Relaxed structures: Pnma Pt2Ge3(100) on Fm-3m Ag(110)

5 cells of Pt2Ge3(100) on 9 of Ag(110), with [011] along [1-11]; the film is strained by +3.9% and −4.2% in the plane and +0.6% along its normal. The learned potential PET-MAD placed the film on the substrate, for up to three pairs of terminations. DFT then relaxed up to 6 Å on each side of the interface, with the rest of the substrate held and the rest of the film rigid, and the same atoms of each slab alone.

The interface (72 Ag, 60 Ge and 40 Pt atoms), relaxed in r2SCAN+rVV10:
172
Lattice="-5.7737 4.0827 0 -8.6606 -12.248 0 0 0 40.32" pbc="T T F"
Ag -10.104 -10.206 6.695
Ag -7.217 -10.206 6.695
Ag -10.104 -6.123 6.695
Ag -7.217 -6.123 6.695
Ag -4.33 -6.123 6.695
Ag -7.217 -2.04 6.695
Ag -4.33 -2.04 6.695
Ag -1.443 -2.04 6.695
Ag -4.33 2.042 6.695
Ag -14.432 -8.164 8.018
Ag -11.545 -8.164 8.018
Ag -8.658 -8.164 8.018
Ag -11.545 -4.082 8.018
Ag -8.658 -4.082 8.018
Ag -5.771 -4.082 8.018
Ag -8.658 0.001 8.018
Ag -5.771 0.001 8.018
Ag -2.884 0.001 8.018
Ag -10.1 -10.206 9.519
Ag -12.986 -6.123 9.519
Ag -10.1 -6.123 9.519
Ag -7.213 -6.123 9.519
Ag -10.1 -2.04 9.519
Ag -7.213 -2.04 9.519
Ag -4.326 -2.04 9.519
Ag -7.213 2.042 9.519
Ag -4.326 2.042 9.519
Ag -11.547 -8.165 10.942
Ag -8.66 -8.165 10.942
Ag -5.773 -8.165 10.942
Ag -8.66 -4.082 10.942
Ag -5.773 -4.082 10.942
Ag -2.886 -4.082 10.942
Ag -5.773 0.001 10.942
Ag -2.886 0.001 10.942
Ag 0.001 0.001 10.942
Ag -7.209 -6.112 12.344
Ag -7.219 2.03 12.348
Ag -10.101 -10.184 12.413
Ag -7.225 -10.213 12.421
Ag -10.102 -6.146 12.361
Ag -4.319 -6.104 12.413
Ag -4.329 -2.069 12.401
Ag -7.214 -2.045 12.409
Ag -4.332 2.064 12.371
Ag -11.529 -4.088 13.73
Ag -2.891 0.01 13.735
Ag -8.673 -12.221 13.82
Ag -8.646 -8.166 13.829
Ag -8.659 -4.068 13.789
Ag -5.768 -0.022 13.772
Ag -11.565 -8.16 13.854
Ag -5.752 -4.082 13.85
Ag -8.662 -0.016 13.871
Ag -10.161 -6.116 15.203
Ag -7.167 -6.147 15.152
Ag -1.466 -2.04 15.166
Ag -4.309 2.031 15.24
Ag -10.057 -10.095 15.335
Ag -7.233 -2.069 15.322
Ag -4.343 -2.033 15.337
Ag -7.246 -10.245 15.397
Ag -10.044 -2.025 15.402
Ag -5.822 -8.142 16.464
Ag -2.758 0.03 16.467
Ag -5.935 0.089 16.533
Ag -8.518 -4.288 16.594
Ag -8.781 -7.895 16.742
Ag -5.708 3.962 16.656
Ag -5.738 -4.124 16.752
Ag -11.553 -8.246 16.878
Ag -2.936 -4.017 16.875
Pt -10.068 -10.554 18.232
Pt -7.175 -1.917 18.199
Pt -7.241 -9.443 18.305
Pt -10.072 -3.085 18.399
Pt -4.302 -0.266 18.564
Ge -9.131 -5.322 19.01
Ge -3.226 -2.397 18.982
Ge -0.549 -0.446 19.165
Ge -11.909 -7.249 19.261
Ge -6.205 -3.871 19.292
Ge -6.249 -7.623 19.719
Ge -3.231 1.492 19.815
Ge -9.036 -9.134 19.89
Ge -8.898 -1.737 19.946
Ge -6.294 -0.283 19.854
Pt -9.978 -6.988 20.75
Pt -7.336 -5.542 20.738
Pt -7.231 1.889 20.737
Pt -13.116 -8.793 20.787
Pt -4.256 -3.777 20.82
Ge -11.162 -4.918 21.696
Ge -5.397 -1.686 21.747
Ge -2.499 -0.036 21.719
Ge -8.299 -10.674 21.751
Ge -8.27 -3.342 21.762
Ge -11.105 -8.698 22.377
Ge -5.358 -5.483 22.383
Ge -8.185 -7.143 22.493
Ge -8.174 0.234 22.485
Ge -5.34 1.827 22.465
Pt -10.095 -10.788 23.488
Pt -7.158 -9.183 23.477
Pt -10.089 -3.446 23.47
Pt -7.183 -1.837 23.51
Pt -4.281 -0.194 23.472
Pt -13.281 -8.18 23.698
Pt -10.394 -6.547 23.698
Pt -7.507 -4.914 23.698
Pt -4.62 -3.281 23.698
Pt -1.733 -1.648 23.698
Ge -9.366 -8.596 24.741
Ge -6.479 -6.963 24.741
Ge -9.366 -1.247 24.741
Ge -6.479 0.386 24.741
Ge -3.592 2.019 24.741
Ge -12.181 -6.687 25.451
Ge -9.295 -5.054 25.451
Ge -6.408 -3.421 25.451
Ge -3.521 -1.788 25.451
Ge -0.634 -0.155 25.451
Pt -10.362 -10.262 26.396
Pt -7.475 -8.629 26.396
Pt -10.362 -2.913 26.396
Pt -7.475 -1.28 26.396
Pt -4.588 0.353 26.396
Ge -11.408 -8.169 27.345
Ge -8.521 -6.536 27.345
Ge -5.634 -4.902 27.345
Ge -2.747 -3.269 27.345
Ge -5.634 2.446 27.345
Ge -8.52 -10.211 28.057
Ge -11.407 -4.495 28.057
Ge -8.52 -2.862 28.057
Ge -5.633 -1.229 28.057
Ge -2.746 0.404 28.057
Pt -13.254 -8.222 28.983
Pt -10.367 -6.589 28.983
Pt -7.48 -4.956 28.983
Pt -4.593 -3.323 28.983
Pt -1.706 -1.69 28.983
Ge -9.289 -8.736 29.957
Ge -6.402 -7.103 29.957
Ge -9.289 -1.387 29.957
Ge -6.402 0.246 29.957
Ge -3.515 1.879 29.957
Ge -12.244 -6.568 30.703
Ge -9.357 -4.934 30.703
Ge -6.47 -3.301 30.703
Ge -3.583 -1.668 30.703
Ge -0.697 -0.035 30.703
Pt -10.374 -10.252 31.741
Pt -7.487 -8.619 31.741
Pt -10.374 -2.903 31.741
Pt -7.487 -1.27 31.741
Pt -4.601 0.363 31.741
Pt -12.918 -8.785 31.852
Pt -10.031 -7.152 31.852
Pt -7.144 -5.519 31.852
Pt -4.257 -3.885 31.852
Pt -7.144 1.83 31.852
Ge -8.21 -10.759 33.034
Ge -11.097 -5.043 33.034
Ge -8.21 -3.41 33.034
Ge -5.323 -1.777 33.034
Ge -2.436 -0.144 33.034
Ge -11.094 -8.656 33.625
Ge -8.207 -7.023 33.625
Ge -5.32 -5.39 33.625
Ge -8.207 0.325 33.625
Ge -5.32 1.958 33.625

The strained slab of Pnma Pt2Ge3(100) alone (60 Ge and 40 Pt atoms), relaxed in r2SCAN+rVV10:
100
Lattice="-5.7737 4.0827 0 -8.6606 -12.248 0 0 0 28.8" pbc="T T F"
Pt -10.059 -10.753 6.831
Pt -10.037 -3.395 6.83
Pt -7.104 -1.823 6.849
Pt -4.26 -0.151 6.819
Pt -7.132 -9.177 6.851
Ge -9.103 -5.5 7.417
Ge -3.301 -2.238 7.429
Ge -0.455 -0.612 7.418
Ge -11.984 -7.178 7.547
Ge -6.196 -3.912 7.548
Ge -9.056 -9.113 8.249
Ge -6.18 -7.477 8.237
Ge -9.037 -1.753 8.24
Ge -6.165 -0.13 8.246
Ge -3.306 1.509 8.245
Pt -13.116 -8.732 9.181
Pt -10.078 -7.022 9.16
Pt -7.325 -5.465 9.176
Pt -4.289 -3.753 9.164
Pt -7.246 1.932 9.159
Ge -8.301 -10.639 10.11
Ge -11.159 -4.906 10.104
Ge -8.289 -3.289 10.099
Ge -5.383 -1.646 10.11
Ge -2.507 -0.014 10.097
Ge -11.125 -8.708 10.803
Ge -5.347 -5.442 10.8
Ge -8.219 -7.115 10.877
Ge -8.208 0.251 10.859
Ge -5.348 1.866 10.87
Pt -10.088 -10.775 11.869
Pt -7.178 -9.164 11.867
Pt -10.072 -3.414 11.868
Pt -7.187 -1.814 11.865
Pt -4.285 -0.17 11.874
Pt -13.291 -8.164 12.089
Pt -10.404 -6.53 12.089
Pt -7.517 -4.897 12.089
Pt -4.63 -3.264 12.089
Pt -1.744 -1.631 12.089
Ge -9.376 -8.58 13.132
Ge -6.489 -6.946 13.132
Ge -9.376 -1.231 13.132
Ge -6.489 0.402 13.132
Ge -3.602 2.035 13.132
Ge -12.192 -6.671 13.842
Ge -9.305 -5.038 13.842
Ge -6.418 -3.405 13.842
Ge -3.531 -1.772 13.842
Ge -0.644 -0.138 13.842
Pt -10.372 -10.245 14.787
Pt -7.485 -8.612 14.787
Pt -10.372 -2.897 14.787
Pt -7.485 -1.264 14.787
Pt -4.598 0.37 14.787
Ge -11.418 -8.152 15.736
Ge -8.531 -6.519 15.736
Ge -5.644 -4.886 15.736
Ge -2.757 -3.253 15.736
Ge -5.644 2.463 15.736
Ge -8.53 -10.194 16.447
Ge -11.417 -4.479 16.447
Ge -8.53 -2.846 16.447
Ge -5.643 -1.212 16.447
Ge -2.756 0.421 16.447
Pt -13.264 -8.206 17.374
Pt -10.377 -6.573 17.374
Pt -7.49 -4.94 17.374
Pt -4.604 -3.306 17.374
Pt -1.717 -1.673 17.374
Ge -9.299 -8.719 18.348
Ge -6.412 -7.086 18.348
Ge -9.299 -1.371 18.348
Ge -6.412 0.262 18.348
Ge -3.525 1.896 18.348
Ge -12.254 -6.551 19.094
Ge -9.367 -4.918 19.094
Ge -6.481 -3.285 19.094
Ge -3.594 -1.652 19.094
Ge -0.707 -0.019 19.094
Pt -10.385 -10.235 20.132
Pt -7.498 -8.602 20.132
Pt -10.385 -2.887 20.132
Pt -7.498 -1.253 20.132
Pt -4.611 0.38 20.132
Pt -12.928 -8.768 20.242
Pt -10.041 -7.135 20.242
Pt -7.154 -5.502 20.242
Pt -4.268 -3.869 20.242
Pt -7.154 1.847 20.242
Ge -8.22 -10.742 21.425
Ge -11.107 -5.027 21.425
Ge -8.22 -3.393 21.425
Ge -5.333 -1.761 21.425
Ge -2.447 -0.127 21.425
Ge -11.104 -8.64 22.016
Ge -8.217 -7.007 22.016
Ge -5.33 -5.374 22.016
Ge -8.217 0.342 22.016
Ge -5.33 1.975 22.016

The interface (72 Ag, 60 Ge and 40 Pt atoms), relaxed in r2SCAN+rVV10:
172
Lattice="-5.7737 4.0827 0 -8.6606 -12.248 0 0 0 40.32" pbc="T T F"
Ag -10.104 -10.206 6.783
Ag -7.217 -10.206 6.783
Ag -10.104 -6.123 6.783
Ag -7.217 -6.123 6.783
Ag -4.33 -6.123 6.783
Ag -7.217 -2.04 6.783
Ag -4.33 -2.04 6.783
Ag -1.443 -2.04 6.783
Ag -4.33 2.042 6.783
Ag -14.432 -8.164 8.107
Ag -11.545 -8.164 8.107
Ag -8.658 -8.164 8.107
Ag -11.545 -4.082 8.107
Ag -8.658 -4.082 8.107
Ag -5.771 -4.082 8.107
Ag -8.658 0.001 8.107
Ag -5.771 0.001 8.107
Ag -2.884 0.001 8.107
Ag -10.1 -10.206 9.607
Ag -12.986 -6.123 9.607
Ag -10.1 -6.123 9.607
Ag -7.213 -6.123 9.607
Ag -10.1 -2.04 9.607
Ag -7.213 -2.04 9.607
Ag -4.326 -2.04 9.607
Ag -7.213 2.042 9.607
Ag -4.326 2.042 9.607
Ag -11.547 -8.165 11.03
Ag -8.66 -8.165 11.03
Ag -5.773 -8.165 11.03
Ag -8.66 -4.082 11.03
Ag -5.773 -4.082 11.03
Ag -2.886 -4.082 11.03
Ag -5.773 0.001 11.03
Ag -2.886 0.001 11.03
Ag 0.001 0.001 11.03
Ag -4.355 2.043 12.439
Ag -10.112 -10.182 12.465
Ag -7.224 -10.208 12.48
Ag -10.086 -6.137 12.455
Ag -7.209 -6.125 12.461
Ag -10.099 -2.04 12.465
Ag -7.216 -2.032 12.517
Ag -4.343 -2.05 12.508
Ag -7.221 2.024 12.453
Ag -11.538 -4.115 13.84
Ag -2.916 0.013 13.811
Ag -8.697 -12.218 13.885
Ag -8.644 -8.186 13.926
Ag -11.556 -8.138 13.873
Ag -8.648 -4.099 13.908
Ag -5.78 -4.078 13.906
Ag -8.666 -0.014 13.926
Ag -5.798 -0.026 14.002
Ag -4.332 2.111 15.237
Ag -10.088 -6.189 15.316
Ag -7.207 -6.172 15.314
Ag -10.051 -2.077 15.326
Ag -1.488 -2.026 15.275
Ag -10.08 -10.165 15.355
Ag -7.267 -10.234 15.41
Ag -4.385 -2.033 15.444
Ag -7.225 -2.088 15.494
Ag -2.927 0.06 16.539
Ag -11.541 -4.085 16.597
Ag -11.546 -8.196 16.736
Ag -5.716 -4.224 16.728
Ag -8.656 -4.316 16.824
Ag -8.627 0.004 16.794
Ag -5.765 3.961 16.825
Ag -8.64 -8.063 16.978
Ag -5.757 0.67 17.125
Ge -7.418 -10.194 18.2
Ge -4.585 -1.398 18.243
Ge -7.365 -2.495 18.265
Ge -7.331 -6.366 18.725
Ge -1.76 0.319 18.738
Ge -10.385 -4.593 18.782
Ge -4.506 2.532 18.823
Ge -10.375 -8.258 19.038
Ge -4.628 -4.886 18.972
Ge -7.562 0.82 19.046
Pt -8.273 -4.207 19.951
Pt -8.378 -11.648 20.072
Pt -11.569 -6.276 20.08
Pt -5.638 -2.78 20.117
Pt -3.002 -1.303 20.13
Pt -8.138 -8.531 20.191
Pt -5.316 0.435 20.214
Pt -5.387 -6.925 20.347
Pt -8.27 -1.306 20.307
Pt -11.202 -10.269 20.367
Ge -9.217 -6.471 21.134
Ge -6.398 2.483 21.191
Ge -6.346 -4.934 21.427
Ge -3.47 -3.43 21.439
Ge -12.111 -8.297 21.536
Ge -9.284 -10.073 22
Ge -6.404 -1.09 22.026
Ge -6.427 -8.48 22.069
Ge -9.353 -2.81 22.089
Ge -3.601 0.457 22.107
Pt -14.105 -8.191 22.984
Pt -11.084 -6.485 22.97
Pt -8.315 -4.93 22.971
Pt -5.374 -3.246 23.015
Pt -2.47 -1.628 22.984
Ge -10.125 -8.62 23.923
Ge -7.238 -6.987 23.923
Ge -4.351 -5.353 23.923
Ge -7.238 0.362 23.923
Ge -4.351 1.995 23.923
Ge -13.012 -6.58 24.63
Ge -10.125 -4.947 24.63
Ge -7.238 -3.314 24.63
Ge -4.351 -1.681 24.63
Ge -1.464 -0.048 24.63
Pt -11.172 -10.204 25.581
Pt -8.285 -8.571 25.581
Pt -5.398 -6.938 25.581
Pt -8.285 -1.222 25.581
Pt -5.398 0.411 25.581
Ge -12.24 -8.062 26.525
Ge -9.354 -6.428 26.525
Ge -6.467 -4.795 26.525
Ge -3.58 -3.162 26.525
Ge -6.467 2.553 26.525
Ge -9.277 -10.234 27.237
Ge -6.391 -8.601 27.237
Ge -9.277 -2.885 27.237
Ge -6.391 -1.252 27.237
Ge -3.504 0.381 27.237
Pt -14.027 -8.203 28.277
Pt -11.14 -6.57 28.277
Pt -8.253 -4.937 28.277
Pt -5.366 -3.304 28.277
Pt -2.479 -1.671 28.277
Pt -11.466 -9.664 28.505
Pt -8.579 -8.03 28.505
Pt -5.692 -6.397 28.505
Pt -8.579 -0.682 28.505
Pt -5.692 0.951 28.505
Ge -7.543 -10.092 29.535
Ge -10.43 -4.377 29.535
Ge -7.543 -2.744 29.535
Ge -4.656 -1.111 29.535
Ge -1.769 0.522 29.535
Ge -10.377 -8.171 30.255
Ge -7.49 -6.538 30.255
Ge -4.603 -4.904 30.255
Ge -7.49 0.811 30.255
Ge -4.603 2.444 30.255
Pt -8.544 -11.73 31.214
Pt -11.431 -6.014 31.214
Pt -8.544 -4.381 31.214
Pt -5.657 -2.748 31.214
Pt -2.77 -1.115 31.214
Ge -9.611 -9.659 32.138
Ge -6.724 -8.025 32.138
Ge -9.611 -2.31 32.138
Ge -6.724 -0.677 32.138
Ge -3.837 0.956 32.138
Ge -12.489 -7.511 32.938
Ge -9.602 -5.878 32.938
Ge -6.715 -4.245 32.938
Ge -3.829 -2.612 32.938
Ge -0.942 -0.979 32.938
Pt -11.533 -9.615 33.53
Pt -8.646 -7.982 33.53
Pt -5.759 -6.349 33.53
Pt -8.646 -0.633 33.53
Pt -5.759 1 33.53

The strained slab of Pnma Pt2Ge3(100) alone (60 Ge and 40 Pt atoms), relaxed in r2SCAN+rVV10:
100
Lattice="-5.7737 4.0827 0 -8.6606 -12.248 0 0 0 28.8" pbc="T T F"
Ge -7.483 -10.215 6.777
Ge -10.37 -4.499 6.777
Ge -7.483 -2.866 6.777
Ge -4.596 -1.233 6.777
Ge -1.709 0.4 6.777
Ge -10.394 -8.137 7.524
Ge -7.507 -6.504 7.524
Ge -4.62 -4.871 7.524
Ge -7.507 0.845 7.524
Ge -4.62 2.478 7.524
Pt -8.56 -11.676 8.549
Pt -11.446 -5.96 8.549
Pt -8.56 -4.327 8.549
Pt -5.673 -2.694 8.549
Pt -2.786 -1.061 8.549
Pt -11.115 -10.284 8.713
Pt -8.228 -8.65 8.713
Pt -5.341 -7.017 8.713
Pt -8.228 -1.302 8.713
Pt -5.341 0.331 8.713
Ge -12.133 -8.2 9.769
Ge -9.247 -6.567 9.769
Ge -6.36 -4.934 9.769
Ge -3.473 -3.301 9.769
Ge -6.36 2.415 9.769
Ge -9.294 -10.169 10.516
Ge -6.407 -8.536 10.516
Ge -9.294 -2.82 10.516
Ge -6.407 -1.187 10.516
Ge -3.52 0.446 10.516
Pt -14.025 -8.205 11.451
Pt -11.138 -6.572 11.451
Pt -8.251 -4.939 11.451
Pt -5.364 -3.306 11.451
Pt -2.477 -1.673 11.451
Ge -10.116 -8.649 12.38
Ge -7.229 -7.016 12.38
Ge -4.342 -5.383 12.38
Ge -7.229 0.333 12.38
Ge -4.342 1.966 12.38
Ge -13.003 -6.609 13.087
Ge -10.116 -4.976 13.087
Ge -7.229 -3.343 13.087
Ge -4.342 -1.71 13.087
Ge -1.455 -0.077 13.087
Pt -11.163 -10.233 14.038
Pt -8.276 -8.6 14.038
Pt -5.389 -6.967 14.038
Pt -8.276 -1.252 14.038
Pt -5.389 0.381 14.038
Ge -12.231 -8.091 14.982
Ge -9.344 -6.458 14.982
Ge -6.457 -4.824 14.982
Ge -3.571 -3.192 14.982
Ge -6.457 2.524 14.982
Ge -9.268 -10.263 15.694
Ge -6.381 -8.63 15.694
Ge -9.268 -2.915 15.694
Ge -6.381 -1.282 15.694
Ge -3.494 0.352 15.694
Pt -14.017 -8.232 16.735
Pt -11.131 -6.599 16.735
Pt -8.244 -4.966 16.735
Pt -5.357 -3.333 16.735
Pt -2.47 -1.7 16.735
Pt -11.457 -9.693 16.962
Pt -8.57 -8.06 16.962
Pt -5.683 -6.427 16.962
Pt -8.57 -0.711 16.962
Pt -5.683 0.922 16.962
Ge -7.534 -10.122 17.992
Ge -10.421 -4.406 17.992
Ge -7.534 -2.773 17.992
Ge -4.647 -1.14 17.992
Ge -1.76 0.493 17.992
Ge -10.367 -8.2 18.712
Ge -7.481 -6.567 18.712
Ge -4.594 -4.934 18.712
Ge -7.481 0.782 18.712
Ge -4.594 2.415 18.712
Pt -8.535 -11.759 19.671
Pt -11.422 -6.044 19.671
Pt -8.535 -4.411 19.671
Pt -5.648 -2.778 19.671
Pt -2.761 -1.144 19.671
Ge -9.602 -9.688 20.595
Ge -6.715 -8.055 20.595
Ge -9.602 -2.339 20.595
Ge -6.715 -0.706 20.595
Ge -3.828 0.927 20.595
Ge -12.48 -7.54 21.395
Ge -9.593 -5.907 21.395
Ge -6.706 -4.274 21.395
Ge -3.819 -2.641 21.395
Ge -0.933 -1.008 21.395
Pt -11.523 -9.644 21.987
Pt -8.637 -8.011 21.987
Pt -5.75 -6.378 21.987
Pt -8.637 -0.662 21.987
Pt -5.75 0.971 21.987
